Relaxed point defects in Ca4Ni3C3N2 (C2/m)

Each is one defect in a periodic cell, named by the atoms that it adds and removes. Nearby atoms may have rearranged, and its site needn't be the most stable one. Unless it was free, the lattice is the bulk crystal's, which may come from another functional.

One interstitial Si atom (C18Ca24N12Ni18Si), relaxed in r2SCAN with the lattice free:
73
Lattice="-2.3962 5.5533 -8.4879 2.4587 5.5204 8.4499 6.6671 0.0958 -16.816" pbc="T T T"
Ca 4.118 5.642 -21.865
N 4.486 3.8 -20.104
N 4.537 7.474 -20.125
Ca 4.512 5.665 -18.294
Ni 1.534 5.78 -17.264
C 6.618 1.926 -16.857
Ni 6.641 3.77 -16.898
C 6.644 5.617 -16.874
Ni 6.686 7.465 -16.829
Ni 6.714 11.154 -16.82
Ca 3.11 3.775 -15.502
Ca 3.169 7.473 -15.485
Ni 5.52 1.944 -15.403
Ni 5.545 5.615 -15.409
Ni 5.601 9.323 -15.382
C 4.294 1.926 -14.155
C 4.312 5.6 -14.157
C 4.351 9.32 -14.156
N 3.131 5.591 -13.643
Ca 0.787 5.566 -13.369
Ca 6.567 7.471 -13.366
Ca 6.512 3.788 -13.315
Ca 3.481 3.776 -11.933
Ca 3.502 7.402 -11.874
N 1.148 7.393 -11.675
N 1.151 3.742 -11.637
N 6.911 5.627 -11.602
C 5.763 9.265 -11.17
C 5.776 2.096 -11.137
C 5.729 5.555 -11.09
Ni 4.548 2.227 -9.91
Ni 4.544 9.242 -9.926
Ni 4.491 5.518 -9.837
Ca 1.2 5.555 -9.796
Ca 6.917 7.422 -9.787
Ca 7.044 3.822 -9.737
Ni 3.468 7.493 -8.556
C 3.466 2.025 -8.455
C 3.351 5.66 -8.405
C 3.416 9.41 -8.442
Ni 3.212 3.814 -8.21
Ca -0.171 3.728 -7.063
Ca -0.332 7.385 -7.094
Ni 2.265 1.856 -6.953
Ca 5.511 5.605 -7.009
Ni 2.217 5.727 -6.971
Ni 2.201 8.951 -6.944
C 0.969 5.622 -5.744
C 1.023 1.94 -5.65
C 1.005 9.038 -5.636
N -0.21 5.549 -5.244
N 5.582 3.75 -5.133
N 5.6 7.4 -5.14
Ca 3.202 3.737 -4.962
Ca 3.247 7.394 -4.859
Ca 0.172 3.658 -3.508
Ca 0.221 7.381 -3.525
Ca 5.926 5.583 -3.356
N 3.566 5.541 -3.172
C 2.356 1.793 -2.691
C 2.366 5.535 -2.708
C 2.437 9.228 -2.663
Ni 1.109 1.796 -1.451
Ni 1.084 5.519 -1.507
Ca 3.508 3.637 -1.378
Ni 1.198 9.211 -1.422
Ca 3.612 7.348 -1.31
C 0.1 9.211 0.036
Si 4.53 5.344 0.611
Ca 1.992 5.512 1.491
N 2.257 7.344 3.206
N 2.192 3.677 3.258
Ca 2.587 5.506 4.998
